Relaxed surfaces of GeSnSeS (Pmc21)

Miller indices refer to the conventional cell with roughly a = 3.9 Å, b = 4.5 Å, c = 11.1 Å. A slab's termination, or an adsorbate's site, needn't be the most stable one. Unless it was free, the lattice is the bulk crystal's, which may come from another functional.

A (001) slab (2 Ge, 2 S, 2 Se and 2 Sn atoms), relaxed in r2SCAN+rVV10 with the first 4 atoms held:
8
Lattice="3.8568 0 0 0 4.5814 0 0 0 22.6316" pbc="T T F"
Se 0 3.517 9.613
Sn 1.928 1.633 10.038
Ge 0 0.439 12.593
S 1.928 3.498 12.88
Ge 0 4.14 7.156
S 1.928 1.092 7.468
Se 0 1.079 15.071
Sn 1.928 2.977 15.422

A (010) slab (6 Ge, 6 S, 6 Se and 6 Sn atoms), relaxed in r2SCAN+rVV10:
24
Lattice="3.8568 0 0 0 10.9065 0 0 0 29.3399" pbc="T T F"
Sn 1.928 6.039 7.611
S 1.928 3.899 9.058
Se 0 7.192 9.097
Ge 0 9.798 9.726
Ge 0 4.179 10.591
Se 0 1.696 11.09
S 1.928 9.391 11.211
Sn 1.928 6.73 11.756
Sn 1.928 1.297 12.977
S 1.928 3.916 13.559
Se 0 7.193 13.62
Ge 0 9.669 14.261
Ge 0 4.216 15.079
Se 0 1.74 15.72
S 1.928 9.369 15.781
Sn 1.928 6.75 16.362
Sn 1.928 1.276 17.584
S 1.928 3.937 18.129
Se 0 7.149 18.25
Ge 0 9.632 18.749
Ge 0 4.345 19.614
Se 0 1.738 20.243
S 1.928 9.352 20.282
Sn 1.928 0.585 21.729

A (011) slab (6 Ge, 6 S, 6 Se and 6 Sn atoms), relaxed in r2SCAN+rVV10 with the first 10 atoms held:
24
Lattice="3.8568 0 0 0 11.8297 0 0 0 26.8408" pbc="T T F"
Ge 0 7.544 11.253
Sn 1.928 10.362 11.364
Ge 0 2.176 12.555
Se 0 5.506 12.787
Se 0 11.484 12.936
S 1.928 2.501 14.07
S 1.928 8.464 14.184
Sn 1.928 5.844 14.689
Ge 0 9.319 15.477
Sn 1.928 0.307 15.588
Sn 1.928 8.049 7.765
Ge 0 1.029 8.412
Se 0 3.646 8.509
Se 0 9.642 8.698
S 1.928 0.855 9.967
S 1.928 6.601 10.013
Sn 1.928 3.774 10.397
Ge 0 4.156 16.934
Se 0 7.197 16.969
Se 0 1.457 17.171
S 1.928 10.23 18.194
S 1.928 4.433 18.428
Sn 1.928 7.134 18.853
Ge 0 11.445 19.093

A (012) slab (6 Ge, 6 S, 6 Se and 6 Sn atoms), relaxed in r2SCAN+rVV10 with the first 8 atoms held:
24
Lattice="3.8568 0 0 0 14.2446 0 0 0 23.4113" pbc="T T F"
Se 0 10.809 10.648
S 1.928 14.048 11.105
Sn 1.928 3.727 11.356
Ge 0 7.56 11.413
Ge 0 1.003 12.086
Sn 1.928 11.695 12.364
Se 0 5.264 12.525
S 1.928 8.319 12.764
Se 0 7.817 7.157
S 1.928 11.06 7.549
Ge 0 5.346 7.923
Sn 1.928 0.631 8.499
Ge 0 12.18 8.542
Sn 1.928 8.699 8.82
Se 0 2.376 9.097
S 1.928 5.617 9.471
Se 0 13.632 14.066
S 1.928 2.706 14.427
Ge 0 4.099 14.925
Ge 0 10.536 14.925
Sn 1.928 6.892 14.956
Sn 1.928 13.994 15.924
Se 0 8.319 16.181
S 1.928 11.354 16.239
